Relaxed structures from a DFT study of Te on W's site in free-standing monolayer 2H-WTe2

They can include metastable forms and reference structures, such as a clean host or a free molecule. Learned potentials proposed many of the starting structures, and made any amorphous part.

A slab (Te73W35, charge +1, net moment 1 μB), relaxed in HSE06:
108
Lattice="21.1208 0 0 -10.5604 18.2912 0 0 0 20" pbc="T T F"
Te 0 2.501 7.776
Te -6.958 14.154 8.13
Te 6.958 14.154 8.129
Te -5.235 17.222 8.138
Te 5.234 17.222 8.137
Te 7.019 2.023 8.237
Te 10.56 2.035 8.182
Te 14.102 2.023 8.236
Te 5.281 5.085 8.17
Te 8.798 5.07 8.213
Te 12.323 5.07 8.214
Te 15.84 5.085 8.171
Te -1.78 5.201 8.228
Te 1.78 5.2 8.229
Te 7.042 8.114 8.211
Te 10.561 8.12 8.2
Te 14.079 8.114 8.211
Te -3.523 8.167 8.205
Te 0 8.203 8.168
Te 3.523 8.167 8.205
Te -5.276 11.163 8.195
Te -1.755 11.199 8.203
Te 1.755 11.199 8.204
Te 5.276 11.162 8.195
Te 8.795 11.165 8.209
Te 12.326 11.165 8.21
Te -3.502 14.223 8.231
Te 0 14.231 8.178
Te 3.502 14.223 8.231
Te -1.75 17.28 8.209
Te 1.75 17.28 8.209
Te 3.454 2.02 8.269
Te 17.667 2.02 8.269
Te 10.56 14.248 8.266
Te -8.692 17.164 8.272
Te 8.692 17.164 8.271
W 10.56 0.031 10.003
Te -0.001 0.834 9.998
W 8.821 3.031 10.003
W 12.3 3.031 10.003
W -1.607 3.144 10.003
W 1.608 3.143 10.003
W 5.248 3.099 10.003
W 15.872 3.099 10.003
W 3.59 6.143 10.003
W 7.017 6.073 10.003
W 10.56 6.098 10.003
W 14.104 6.073 10.003
W 17.532 6.143 10.003
W 0 6.232 10.003
W 8.803 9.132 10.003
W 12.319 9.132 10.003
W -5.286 9.153 10.003
W -1.74 9.172 10.003
W 1.74 9.172 10.003
W 5.286 9.153 10.003
W -7.019 12.192 10.003
W -3.526 12.17 10.003
W 0 12.227 10.003
W 3.526 12.171 10.003
W 7.019 12.192 10.003
W 10.56 12.166 10.003
W -8.605 15.109 10.003
W 8.605 15.11 10.003
W -5.308 15.239 10.003
W -1.719 15.247 10.003
W 1.719 15.247 10.003
W 5.307 15.239 10.003
W -6.874 18.231 10.003
W -3.547 18.238 10.004
W 3.547 18.238 10.003
W 6.874 18.23 10.003
Te 3.454 2.021 11.737
Te 17.667 2.02 11.737
Te 10.56 14.248 11.74
Te -8.694 17.165 11.734
Te 8.694 17.165 11.734
Te 7.019 2.024 11.77
Te 10.56 2.035 11.824
Te 14.102 2.023 11.77
Te 5.281 5.085 11.836
Te 8.798 5.07 11.793
Te 12.323 5.07 11.793
Te 15.84 5.085 11.836
Te -1.779 5.2 11.778
Te 1.779 5.2 11.777
Te 7.042 8.114 11.795
Te 10.56 8.12 11.807
Te 14.079 8.114 11.796
Te -3.523 8.167 11.801
Te 0 8.203 11.838
Te 3.523 8.167 11.802
Te -5.276 11.162 11.811
Te -1.755 11.199 11.803
Te 1.755 11.199 11.803
Te 5.276 11.163 11.811
Te 8.795 11.165 11.797
Te 12.326 11.164 11.797
Te -3.502 14.223 11.775
Te 0 14.231 11.828
Te 3.502 14.223 11.776
Te -1.75 17.28 11.798
Te 1.75 17.28 11.797
Te -6.959 14.154 11.877
Te 6.958 14.154 11.877
Te -5.235 17.223 11.869
Te 5.235 17.223 11.869
Te 0 2.496 12.224

A slab (Te73W35, charge +1, net moment 1 μB), relaxed in HSE06:
108
Lattice="21.1208 0 0 -10.5604 18.2912 0 0 0 20" pbc="T T F"
Te -0.071 2.366 8.105
Te -8.546 17.045 8.106
Te 3.532 2.038 8.198
Te 7.053 2.034 8.239
Te 10.561 2.035 8.238
Te 14.068 2.024 8.236
Te 5.289 5.089 8.239
Te 8.804 5.081 8.228
Te 12.317 5.078 8.243
Te 15.831 5.087 8.244
Te -1.794 5.217 8.163
Te 1.781 5.164 8.219
Te 7.044 8.126 8.238
Te 10.557 8.125 8.243
Te 14.073 8.124 8.221
Te -3.532 8.159 8.232
Te 0.007 8.169 8.243
Te 3.53 8.153 8.221
Te -5.26 11.151 8.232
Te -1.748 11.184 8.222
Te 1.76 11.187 8.233
Te 5.269 11.163 8.239
Te 8.788 11.169 8.236
Te 12.322 11.164 8.244
Te -6.939 14.128 8.162
Te -3.482 14.211 8.244
Te 0.009 14.22 8.233
Te 6.974 14.179 8.207
Te 5.207 17.24 8.206
Te -5.197 17.25 8.219
Te -1.734 17.27 8.221
Te 1.743 17.271 8.24
Te 17.598 2.016 8.284
Te 3.509 14.219 8.258
Te 10.546 14.23 8.284
Te 8.73 17.233 8.385
W 10.55 0.002 10.038
Te 0.637 0.367 9.972
W 5.268 3.04 10.024
W 12.319 3.041 10.037
W 1.805 3.141 10.007
W 8.805 3.059 10.034
W 15.815 3.05 10.036
W -1.817 3.272 10.018
W -3.514 6.133 10.03
W -0.026 6.119 10.024
W 3.534 6.139 10.03
W 7.053 6.093 10.034
W 10.551 6.09 10.036
W 14.075 6.113 10.035
W 5.277 9.134 10.038
W 8.795 9.146 10.037
W 12.332 9.131 10.035
W 15.822 9.134 10.033
W -1.769 9.173 10.032
W 1.782 9.163 10.035
W -7.005 12.179 10.03
W -3.5 12.171 10.032
W -0.003 12.191 10.037
W 3.512 12.177 10.042
W 7.018 12.178 10.04
W 10.55 12.169 10.036
W -8.635 15.08 10.018
W -5.273 15.207 10.024
W 1.742 15.242 10.042
W -1.733 15.251 10.035
W -6.937 18.282 10.007
W -3.476 18.28 10.03
W 3.497 18.278 10.04
W 8.663 15.145 10.059
W 5.276 15.239 10.053
W 6.888 18.219 10.06
Te 3.517 2.029 11.826
Te 7.043 2.034 11.821
Te 10.557 2.036 11.835
Te 14.071 2.027 11.84
Te 17.607 2.034 11.792
Te 1.771 5.143 11.824
Te 5.284 5.08 11.821
Te 8.801 5.08 11.843
Te 12.318 5.08 11.83
Te 15.834 5.091 11.823
Te 3.526 8.145 11.848
Te 7.043 8.123 11.835
Te 10.56 8.126 11.83
Te 14.075 8.125 11.847
Te -3.531 8.155 11.832
Te 0.005 8.159 11.817
Te -5.262 11.154 11.832
Te -1.752 11.181 11.846
Te 1.756 11.181 11.843
Te 5.27 11.159 11.84
Te 8.792 11.17 11.84
Te 12.327 11.166 11.823
Te -3.491 14.214 11.817
Te 0.002 14.219 11.843
Te 3.502 14.214 11.833
Te 10.566 14.23 11.792
Te -5.22 17.252 11.824
Te -1.742 17.271 11.848
Te 1.739 17.273 11.84
Te -0.081 2.323 11.88
Te -1.788 5.207 11.885
Te -6.944 14.138 11.884
Te 6.975 14.17 11.894
Te -8.589 17.058 11.879
Te 5.199 17.245 11.895
Te 8.659 17.192 11.86

A slab (Te73W35, net moment 2 μB), relaxed in HSE06:
108
Lattice="21.1208 0 0 -10.5604 18.2912 0 0 0 20" pbc="T T F"
Te -0.062 2.316 8.08
Te -1.784 5.195 8.14
Te -6.954 14.149 8.14
Te -8.585 17.08 8.082
Te 3.516 2.03 8.195
Te 7.044 2.034 8.21
Te 10.558 2.035 8.204
Te 14.076 2.024 8.204
Te 1.774 5.143 8.207
Te 5.283 5.084 8.21
Te 8.803 5.082 8.196
Te 12.321 5.079 8.209
Te 15.838 5.087 8.205
Te 3.525 8.149 8.186
Te 7.041 8.126 8.204
Te 10.559 8.13 8.209
Te 14.075 8.126 8.194
Te -3.529 8.152 8.204
Te 0.005 8.161 8.209
Te -5.266 11.159 8.203
Te -1.754 11.182 8.19
Te 1.754 11.183 8.198
Te 5.266 11.162 8.199
Te 8.791 11.178 8.204
Te 12.325 11.173 8.206
Te -3.491 14.215 8.21
Te 0.001 14.219 8.197
Te 3.501 14.216 8.213
Te 6.973 14.179 8.159
Te 5.205 17.24 8.159
Te 8.674 17.202 8.212
Te -5.22 17.255 8.207
Te -1.741 17.27 8.187
Te 1.739 17.271 8.2
Te 17.613 2.01 8.256
Te 10.547 14.249 8.257
W 10.548 -0.001 10
Te 0.578 0.334 9.999
W 5.266 3.041 10
W 12.318 3.041 10
W 1.786 3.123 10
W 8.803 3.059 10
W 15.823 3.058 10
W -1.795 3.263 10
W -3.515 6.125 10
W -0.027 6.125 10
W 3.536 6.143 10
W 7.05 6.094 10
W 10.554 6.093 10
W 14.082 6.108 10
W 5.273 9.136 10
W 8.793 9.148 10
W 12.331 9.141 10
W 15.828 9.138 10
W -1.765 9.171 10
W 1.778 9.16 10
W -7.014 12.184 10
W -3.501 12.177 10
W -0.007 12.191 10
W 3.509 12.176 10
W 7.009 12.182 10
W 10.56 12.174 10
W -8.632 15.104 10
W -5.271 15.207 10
W 1.738 15.242 10
W 5.27 15.237 10
W 8.654 15.157 10.001
W -1.738 15.252 10
W 6.892 18.208 10
W -6.961 18.277 10
W -3.474 18.281 10
W 3.494 18.271 10
Te 17.613 2.01 11.744
Te 10.547 14.249 11.744
Te 3.516 2.03 11.806
Te 7.044 2.034 11.79
Te 10.558 2.035 11.796
Te 14.076 2.024 11.796
Te 1.773 5.144 11.793
Te 5.283 5.084 11.791
Te 8.803 5.082 11.804
Te 12.321 5.079 11.791
Te 15.839 5.087 11.794
Te 3.525 8.149 11.813
Te 7.041 8.126 11.796
Te 10.559 8.13 11.791
Te 14.076 8.126 11.806
Te -3.529 8.152 11.796
Te 0.005 8.161 11.79
Te -5.265 11.159 11.796
Te -1.754 11.181 11.81
Te 1.754 11.183 11.802
Te 5.266 11.162 11.8
Te 8.791 11.178 11.796
Te 12.325 11.173 11.794
Te -3.491 14.215 11.79
Te 0.001 14.219 11.803
Te 3.501 14.216 11.786
Te 6.972 14.178 11.841
Te 5.205 17.24 11.841
Te 8.674 17.202 11.789
Te -5.22 17.255 11.794
Te -1.741 17.27 11.814
Te 1.739 17.271 11.8
Te -0.062 2.315 11.92
Te -1.784 5.195 11.859
Te -6.953 14.149 11.86
Te -8.587 17.08 11.918

A slab (Te73W35), relaxed in HSE06:
108
Lattice="21.1208 0 0 -10.5604 18.2912 0 0 0 20" pbc="T T F"
Te 0.002 2.447 7.807
Te -6.958 14.162 8.145
Te 6.958 14.162 8.145
Te 5.211 17.229 8.148
Te 7.025 2.024 8.239
Te 10.561 2.035 8.189
Te 14.096 2.024 8.238
Te 5.285 5.085 8.173
Te 8.8 5.077 8.214
Te 12.321 5.077 8.215
Te 15.837 5.085 8.173
Te -1.777 5.165 8.235
Te 1.778 5.165 8.237
Te 7.043 8.123 8.217
Te 10.561 8.133 8.203
Te 14.078 8.123 8.217
Te -3.52 8.154 8.208
Te 0 8.183 8.17
Te 3.521 8.154 8.206
Te -5.271 11.162 8.196
Te -1.755 11.186 8.207
Te 1.754 11.186 8.208
Te 5.27 11.161 8.195
Te 8.799 11.186 8.212
Te 12.323 11.186 8.213
Te -3.496 14.217 8.229
Te -0.001 14.221 8.184
Te 3.495 14.217 8.228
Te -8.65 17.193 8.23
Te -5.213 17.23 8.15
Te 8.646 17.191 8.227
Te -1.741 17.272 8.205
Te 1.74 17.272 8.205
Te 3.47 2.015 8.258
Te 17.653 2.015 8.259
Te 10.56 14.301 8.278
W 10.559 0.022 10.004
Te -0.004 0.705 9.997
W 8.822 3.04 10.004
W 12.3 3.038 10.004
W -1.621 3.1 10.002
W 1.623 3.097 10.002
W 5.25 3.098 10.003
W 15.87 3.097 10.003
W 3.588 6.133 10.004
W 7.022 6.077 10.004
W 10.56 6.108 10.004
W 14.101 6.078 10.004
W 17.535 6.13 10.004
W -0.001 6.21 10.003
W 8.806 9.148 10.004
W 12.316 9.148 10.004
W -5.278 9.154 10.004
W -1.738 9.157 10.004
W 1.739 9.156 10.004
W 5.278 9.153 10.004
W -7.009 12.187 10.004
W -3.521 12.168 10.005
W -0.001 12.214 10.005
W 3.521 12.168 10.004
W 7.009 12.186 10.004
W 10.56 12.199 10.004
W -8.598 15.163 10.003
W -5.285 15.234 10.004
W -1.719 15.242 10.005
W 1.718 15.241 10.004
W 5.284 15.234 10.003
W 8.596 15.162 10.003
W -6.858 18.248 10.003
W -3.516 18.238 10.004
W 3.516 18.238 10.004
W 6.856 18.244 10.001
Te 3.47 2.016 11.748
Te 17.653 2.014 11.745
Te 10.56 14.301 11.728
Te 7.025 2.025 11.768
Te 10.561 2.035 11.82
Te 14.097 2.024 11.769
Te 5.284 5.085 11.834
Te 8.8 5.077 11.794
Te 12.321 5.077 11.793
Te 15.838 5.084 11.834
Te -1.776 5.164 11.771
Te 1.777 5.164 11.768
Te 7.043 8.123 11.791
Te 10.561 8.133 11.806
Te 14.078 8.123 11.792
Te -3.52 8.153 11.801
Te 0 8.181 11.838
Te 3.521 8.154 11.802
Te -5.271 11.162 11.813
Te -1.754 11.186 11.802
Te 1.754 11.186 11.801
Te 5.271 11.161 11.813
Te 8.798 11.187 11.795
Te 12.322 11.187 11.795
Te -3.497 14.217 11.78
Te 0 14.222 11.825
Te 3.496 14.217 11.78
Te -8.652 17.195 11.775
Te 8.651 17.193 11.774
Te -1.741 17.272 11.804
Te 1.74 17.272 11.803
Te -6.96 14.163 11.863
Te 6.958 14.162 11.862
Te -5.214 17.231 11.858
Te 5.213 17.23 11.858
Te 0.002 2.44 12.193

A slab (Te73W35, net moment 2 μB), relaxed in HSE06:
108
Lattice="21.1208 0 0 -10.5604 18.2912 0 0 0 20" pbc="T T F"
Te 0 2.511 7.769
Te -5.229 17.229 8.13
Te 5.229 17.23 8.13
Te 7.017 2.02 8.234
Te 10.56 2.033 8.182
Te 14.103 2.02 8.232
Te 5.277 5.078 8.169
Te 8.796 5.069 8.214
Te 12.325 5.069 8.215
Te 15.844 5.078 8.169
Te -1.78 5.213 8.222
Te 1.779 5.212 8.223
Te 7.039 8.115 8.214
Te 10.56 8.116 8.191
Te 14.082 8.115 8.213
Te -3.525 8.171 8.207
Te 0 8.209 8.164
Te 3.525 8.171 8.205
Te -5.274 11.168 8.182
Te -1.757 11.202 8.203
Te 1.757 11.202 8.205
Te 5.275 11.169 8.182
Te 8.793 11.161 8.213
Te 12.328 11.16 8.214
Te -6.977 14.172 8.161
Te -3.505 14.222 8.227
Te 0 14.232 8.177
Te 3.505 14.222 8.225
Te 6.977 14.173 8.162
Te 10.561 14.21 8.22
Te -1.749 17.276 8.207
Te 1.749 17.276 8.208
Te 3.437 2.009 8.285
Te 17.683 2.009 8.287
Te -8.708 17.167 8.265
Te 8.709 17.168 8.263
W 10.559 0.027 10
Te -0.001 0.851 10
W 8.819 3.029 10
W 12.303 3.028 10
W 5.25 3.093 10
W 15.868 3.093 10
W -1.588 3.168 10
W 1.589 3.166 10
W 3.59 6.147 10
W 7.011 6.069 10
W 10.559 6.102 10
W 14.11 6.071 10
W 17.532 6.145 10
W -0.001 6.241 10
W 8.811 9.122 10
W 12.311 9.121 10
W -5.285 9.169 10
W -1.738 9.175 10
W 1.739 9.174 10
W 5.282 9.169 10
W -7.002 12.177 10
W -3.532 12.17 10
W -0.001 12.229 10
W 3.533 12.172 10
W 7.003 12.176 10
W 10.56 12.178 10
W -8.696 15.094 10
W 8.697 15.097 10
W -1.721 15.242 10
W 1.722 15.241 10
W -5.286 15.257 10
W 5.285 15.258 10
W -6.882 18.194 10
W -3.541 18.237 10
W 3.542 18.238 10
W 6.883 18.193 10
Te 3.437 2.009 11.715
Te 17.683 2.009 11.714
Te -8.708 17.167 11.736
Te 8.709 17.169 11.737
Te 7.017 2.02 11.767
Te 10.56 2.033 11.818
Te 14.103 2.02 11.768
Te 5.277 5.078 11.832
Te 8.796 5.069 11.787
Te 12.325 5.069 11.785
Te 15.844 5.078 11.831
Te -1.78 5.213 11.779
Te 1.779 5.212 11.777
Te 7.039 8.115 11.786
Te 10.56 8.116 11.81
Te 14.082 8.115 11.788
Te -3.525 8.171 11.794
Te 0 8.209 11.836
Te 3.525 8.171 11.795
Te -5.274 11.168 11.819
Te -1.757 11.202 11.797
Te 1.757 11.202 11.796
Te 5.275 11.169 11.818
Te 8.793 11.161 11.787
Te 12.328 11.16 11.786
Te -6.977 14.172 11.84
Te -3.505 14.222 11.774
Te 0 14.232 11.824
Te 3.505 14.222 11.775
Te 6.977 14.173 11.839
Te 10.56 14.209 11.781
Te -1.749 17.276 11.794
Te 1.749 17.276 11.792
Te -5.229 17.229 11.871
Te 5.229 17.23 11.871
Te 0 2.511 12.231

A slab (Te73W35), relaxed in HSE06:
108
Lattice="21.1208 0 0 -10.5604 18.2912 0 0 0 20" pbc="T T F"
Te -0.064 2.324 8.089
Te -1.787 5.197 8.148
Te -6.952 14.146 8.148
Te -8.579 17.074 8.089
Te 3.515 2.029 8.2
Te 7.045 2.033 8.209
Te 10.559 2.034 8.204
Te 14.074 2.025 8.206
Te 17.606 2.015 8.248
Te 1.774 5.149 8.201
Te 5.283 5.084 8.208
Te 8.802 5.082 8.197
Te 12.319 5.08 8.206
Te 15.835 5.088 8.205
Te 3.525 8.15 8.189
Te 7.041 8.127 8.204
Te 10.558 8.129 8.206
Te 14.075 8.126 8.196
Te -3.53 8.153 8.2
Te 0.004 8.162 8.209
Te -5.265 11.157 8.2
Te -1.754 11.181 8.192
Te 1.755 11.183 8.196
Te 5.265 11.163 8.196
Te 8.791 11.176 8.206
Te 12.324 11.17 8.205
Te -3.49 14.213 8.209
Te 0.002 14.219 8.196
Te 3.502 14.216 8.213
Te 6.976 14.179 8.164
Te 10.548 14.241 8.249
Te 5.207 17.244 8.164
Te 8.686 17.21 8.226
Te -5.213 17.253 8.2
Te -1.739 17.269 8.189
Te 1.739 17.269 8.196
Te 0.593 0.342 10
W 5.271 3.043 10
W 12.317 3.045 10
W 1.783 3.138 10
W 8.802 3.057 10
W 15.825 3.059 10
W -1.806 3.253 10
W -3.523 6.132 10
W -0.02 6.126 10
W 3.534 6.141 10
W 7.048 6.094 10
W 10.555 6.094 10
W 14.078 6.105 10
W 5.274 9.14 10
W 8.795 9.144 10
W 12.326 9.14 10
W 15.831 9.14 10
W -1.768 9.168 10
W 1.776 9.162 10
W -7.011 12.175 10
W -3.505 12.176 10
W -0.004 12.191 10
W 3.51 12.175 10
W 7.005 12.177 10
W 10.561 12.176 10
W -8.644 15.101 10
W -5.265 15.211 10
W -1.738 15.248 10
W 1.738 15.243 10
W 5.269 15.236 10
W 8.668 15.159 10
W 6.901 18.22 10
W -6.95 18.266 10
W -3.475 18.281 10
W -0.008 18.289 10
W 3.488 18.27 10
Te 3.515 2.029 11.799
Te 7.045 2.033 11.791
Te 10.559 2.034 11.796
Te 14.074 2.025 11.794
Te 17.606 2.015 11.751
Te 1.775 5.149 11.799
Te 5.283 5.084 11.791
Te 8.802 5.082 11.802
Te 12.319 5.08 11.793
Te 15.835 5.088 11.794
Te 3.525 8.15 11.81
Te 7.041 8.127 11.796
Te 10.558 8.129 11.793
Te 14.075 8.126 11.803
Te -3.53 8.153 11.799
Te 0.004 8.162 11.79
Te -5.264 11.157 11.799
Te -1.754 11.181 11.807
Te 1.755 11.183 11.803
Te 5.265 11.163 11.803
Te 8.791 11.176 11.794
Te 12.324 11.17 11.794
Te -3.49 14.213 11.79
Te 0.002 14.219 11.803
Te 3.502 14.216 11.786
Te 6.976 14.178 11.835
Te 10.548 14.241 11.751
Te 5.207 17.244 11.835
Te 8.686 17.209 11.774
Te -5.213 17.253 11.799
Te -1.739 17.269 11.811
Te 1.739 17.269 11.803
Te -0.064 2.324 11.911
Te -1.787 5.197 11.851
Te -6.952 14.145 11.852
Te -8.579 17.074 11.911

A slab (Te73W35, charge -1, net moment 1 μB), relaxed in r2SCAN+rVV10:
108
Lattice="21.2283 0 0 -10.6142 18.3843 0 0 0 20" pbc="T T F"
Te -0.07 2.328 8.073
Te -8.631 17.159 8.078
Te 3.519 2.03 8.217
Te 7.076 2.039 8.205
Te 10.614 2.041 8.202
Te 14.15 2.033 8.208
Te 17.699 2.025 8.239
Te 5.306 5.106 8.204
Te 8.845 5.105 8.202
Te 12.384 5.104 8.203
Te 15.92 5.108 8.204
Te -1.79 5.215 8.154
Te 1.782 5.174 8.191
Te -3.546 8.192 8.195
Te 0.002 8.203 8.205
Te 3.541 8.189 8.193
Te 7.076 8.169 8.203
Te 10.614 8.17 8.203
Te 14.15 8.167 8.2
Te -5.291 11.214 8.195
Te -1.763 11.237 8.193
Te 1.764 11.24 8.194
Te 5.291 11.221 8.191
Te 8.837 11.235 8.208
Te 12.386 11.231 8.205
Te -6.991 14.223 8.154
Te -3.509 14.283 8.207
Te 0.003 14.29 8.193
Te 3.522 14.288 8.213
Te 7.023 14.255 8.172
Te 10.603 14.313 8.238
Te -5.241 17.338 8.189
Te 5.245 17.337 8.172
Te 8.749 17.306 8.223
Te -1.75 17.355 8.193
Te 1.751 17.353 8.192
Te 0.582 0.337 10.001
W 5.301 3.06 10
W 8.844 3.062 10
W 12.378 3.062 10
W 15.915 3.069 10
W 1.765 3.166 10
W -1.822 3.254 10
W 7.075 6.125 9.999
W 10.614 6.126 10
W 14.151 6.131 10
W -3.539 6.166 10
W -0.01 6.161 10
W 3.548 6.163 9.999
W -1.778 9.21 10
W 1.779 9.211 10
W 5.302 9.191 9.999
W 8.843 9.186 10
W 12.387 9.187 10
W 15.92 9.19 10
W -7.039 12.234 10
W -3.526 12.236 10
W 3.527 12.234 10
W 7.034 12.234 10
W 10.616 12.246 10
W -0.002 12.254 10
W -8.706 15.174 10
W 8.738 15.248 10
W -5.285 15.296 10
W -1.746 15.318 10
W 1.745 15.319 10
W 5.294 15.311 10
W -6.985 18.328 10
W 6.961 18.326 10
W -3.502 18.371 10
W -0.003 18.379 10
W 3.5 18.355 10
Te 3.518 2.03 11.783
Te 7.076 2.039 11.794
Te 10.614 2.041 11.797
Te 14.149 2.033 11.791
Te 17.699 2.025 11.761
Te 5.306 5.106 11.795
Te 8.845 5.105 11.797
Te 12.384 5.104 11.796
Te 15.92 5.109 11.795
Te -1.79 5.216 11.845
Te 1.782 5.174 11.808
Te -3.546 8.192 11.804
Te 0.002 8.203 11.794
Te 3.541 8.189 11.806
Te 7.076 8.169 11.796
Te 10.614 8.17 11.797
Te 14.15 8.167 11.8
Te -5.291 11.214 11.805
Te -1.763 11.237 11.806
Te 1.764 11.24 11.806
Te 5.291 11.221 11.808
Te 8.837 11.234 11.792
Te 12.386 11.231 11.794
Te -6.991 14.222 11.846
Te -3.509 14.283 11.792
Te 0.003 14.289 11.807
Te 3.522 14.288 11.787
Te 7.023 14.255 11.828
Te 10.603 14.312 11.762
Te -5.241 17.338 11.81
Te 5.245 17.337 11.829
Te 8.749 17.306 11.777
Te -1.75 17.355 11.807
Te 1.751 17.353 11.808
Te -0.07 2.329 11.927
Te -8.631 17.159 11.922

A slab (Te73W35, charge -1, net moment 1 μB), relaxed in r2SCAN+rVV10:
108
Lattice="21.2283 0 0 -10.6142 18.3843 0 0 0 20" pbc="T T F"
Te -0.003 2.466 7.772
Te -5.232 17.316 8.132
Te 5.228 17.316 8.132
Te 7.057 2.023 8.227
Te 10.611 2.037 8.186
Te 14.166 2.022 8.227
Te 5.302 5.094 8.171
Te 8.839 5.095 8.213
Te 12.385 5.095 8.213
Te 15.921 5.094 8.171
Te -1.788 5.196 8.224
Te 1.783 5.197 8.224
Te -3.542 8.192 8.204
Te -0.002 8.221 8.167
Te 3.537 8.193 8.204
Te 7.074 8.159 8.214
Te 10.612 8.166 8.193
Te 14.149 8.159 8.214
Te -5.3 11.217 8.181
Te -1.767 11.239 8.202
Te 1.762 11.239 8.202
Te 5.295 11.218 8.181
Te 8.84 11.235 8.212
Te 12.384 11.236 8.212
Te -7.013 14.247 8.168
Te 7.009 14.247 8.167
Te -3.52 14.282 8.222
Te -0.003 14.287 8.177
Te 3.515 14.282 8.222
Te 10.612 14.338 8.236
Te -8.71 17.281 8.217
Te -1.751 17.35 8.201
Te 8.707 17.281 8.217
Te 1.746 17.35 8.201
Te 3.458 2.006 8.285
Te 17.764 2.006 8.283
W 10.612 0.012 10
Te -0.002 0.726 9.999
W 8.859 3.043 10.001
W 12.364 3.042 10
W -1.589 3.135 10
W 1.582 3.137 10.001
W 5.285 3.097 10.001
W 15.938 3.097 10
W 7.046 6.101 10.001
W 10.612 6.134 10
W 14.178 6.101 10
W -0.002 6.239 10.001
W 3.6 6.158 10.001
W 17.624 6.158 10
W -5.306 9.206 10
W -1.749 9.201 10
W 1.744 9.201 10.001
W 5.302 9.206 10
W 8.853 9.181 10
W 12.371 9.181 10
W -7.035 12.232 10
W -3.546 12.222 10
W 3.542 12.222 10
W 7.03 12.232 10
W -0.002 12.271 10
W 10.612 12.266 10
W -8.722 15.224 10
W 8.716 15.224 10
W -5.297 15.328 10
W -1.731 15.307 10
W 1.725 15.307 10
W 5.293 15.327 10
W -6.895 18.278 10
W -3.534 18.325 10
W 3.529 18.325 10
W 6.892 18.279 10
Te 3.458 2.005 11.716
Te 17.764 2.006 11.717
Te 7.057 2.023 11.774
Te 10.612 2.037 11.815
Te 14.166 2.022 11.773
Te 5.302 5.094 11.83
Te 8.839 5.095 11.788
Te 12.385 5.095 11.788
Te 15.921 5.094 11.83
Te -1.788 5.196 11.777
Te 1.783 5.196 11.777
Te -3.542 8.192 11.797
Te -0.002 8.222 11.835
Te 3.538 8.193 11.797
Te 7.074 8.159 11.787
Te 10.612 8.165 11.807
Te 14.15 8.159 11.787
Te -5.3 11.217 11.819
Te -1.767 11.239 11.799
Te 1.762 11.24 11.799
Te 5.295 11.218 11.819
Te 8.84 11.235 11.789
Te 12.384 11.236 11.789
Te -7.013 14.247 11.833
Te 7.009 14.247 11.833
Te -3.52 14.282 11.779
Te -0.003 14.287 11.824
Te 3.515 14.282 11.779
Te 10.611 14.338 11.765
Te -8.711 17.281 11.784
Te -1.751 17.35 11.8
Te 1.746 17.35 11.8
Te 8.707 17.281 11.784
Te -5.232 17.316 11.869
Te 5.228 17.316 11.868
Te -0.003 2.464 12.228

A slab (Te73W35, charge -1, net moment 3 μB), relaxed in r2SCAN+rVV10:
108
Lattice="21.2283 0 0 -10.6142 18.3843 0 0 0 20" pbc="T T F"
Te -0.07 2.332 8.08
Te -1.788 5.248 8.107
Te -6.96 14.206 8.108
Te 6.991 14.239 8.141
Te -8.626 17.152 8.083
Te 5.215 17.314 8.141
Te 3.521 2.029 8.207
Te 7.079 2.041 8.212
Te 10.617 2.045 8.206
Te 14.162 2.032 8.199
Te 5.31 5.105 8.21
Te 8.851 5.107 8.195
Te 12.393 5.103 8.215
Te 15.932 5.109 8.206
Te 1.778 5.175 8.208
Te -3.542 8.195 8.208
Te 0.01 8.21 8.21
Te 3.544 8.188 8.184
Te 7.082 8.168 8.207
Te 10.618 8.177 8.214
Te 14.152 8.168 8.19
Te -5.286 11.214 8.207
Te -1.758 11.239 8.185
Te 1.764 11.239 8.197
Te 5.296 11.216 8.206
Te 8.843 11.245 8.199
Te 12.394 11.239 8.207
Te -3.496 14.284 8.213
Te 0.004 14.288 8.195
Te 3.513 14.282 8.211
Te -5.24 17.332 8.207
Te 8.713 17.284 8.204
Te -1.749 17.356 8.184
Te 1.749 17.358 8.208
Te 17.74 2.003 8.296
Te 10.607 14.357 8.296
W 10.596 -0.001 10.002
Te 0.538 0.307 9.999
W 12.395 3.048 10.002
W 1.775 3.146 10
W 5.294 3.054 10.001
W 8.85 3.075 10.002
W 15.901 3.076 10.001
W -1.77 3.356 10.001
W 7.089 6.121 10.001
W 10.609 6.123 10.002
W 14.167 6.144 10.002
W -3.514 6.152 10.001
W -0.039 6.166 10.001
W 3.554 6.175 10.001
W -1.768 9.225 10.001
W 1.794 9.209 10.001
W 5.298 9.174 10.002
W 8.84 9.206 10.002
W 12.406 9.191 10.002
W 15.908 9.183 10.002
W -3.507 12.234 10.002
W 3.522 12.237 10.002
W 7.053 12.245 10.002
W 10.616 12.229 10.002
W -7.038 12.26 10.002
W -0.006 12.251 10.002
W -8.591 15.166 10.001
W 8.633 15.245 10.002
W -5.294 15.266 10.002
W -1.736 15.329 10.002
W 1.746 15.31 10.002
W 5.282 15.303 10.002
W 6.907 18.235 10.002
W -6.997 18.343 10.001
W -3.487 18.369 10.002
W 3.52 18.365 10.002
Te 17.741 2.004 11.706
Te 10.607 14.357 11.707
Te 3.52 2.029 11.795
Te 7.078 2.041 11.791
Te 10.617 2.045 11.798
Te 14.162 2.032 11.805
Te 5.309 5.105 11.792
Te 8.851 5.107 11.808
Te 12.393 5.103 11.788
Te 15.933 5.11 11.797
Te 1.777 5.174 11.793
Te -3.542 8.194 11.794
Te 0.01 8.21 11.793
Te 3.544 8.187 11.819
Te 7.082 8.168 11.797
Te 10.618 8.177 11.789
Te 14.152 8.168 11.814
Te -5.286 11.214 11.797
Te -1.758 11.238 11.818
Te 1.764 11.239 11.807
Te 5.296 11.216 11.797
Te 8.843 11.244 11.805
Te 12.394 11.239 11.796
Te -3.496 14.284 11.791
Te 0.004 14.288 11.809
Te 3.513 14.282 11.793
Te -5.241 17.332 11.796
Te 8.713 17.284 11.799
Te -1.749 17.356 11.82
Te 1.75 17.359 11.796
Te -0.07 2.331 11.92
Te -1.787 5.248 11.894
Te -6.96 14.207 11.895
Te 6.99 14.239 11.863
Te -8.627 17.153 11.918
Te 5.215 17.314 11.863
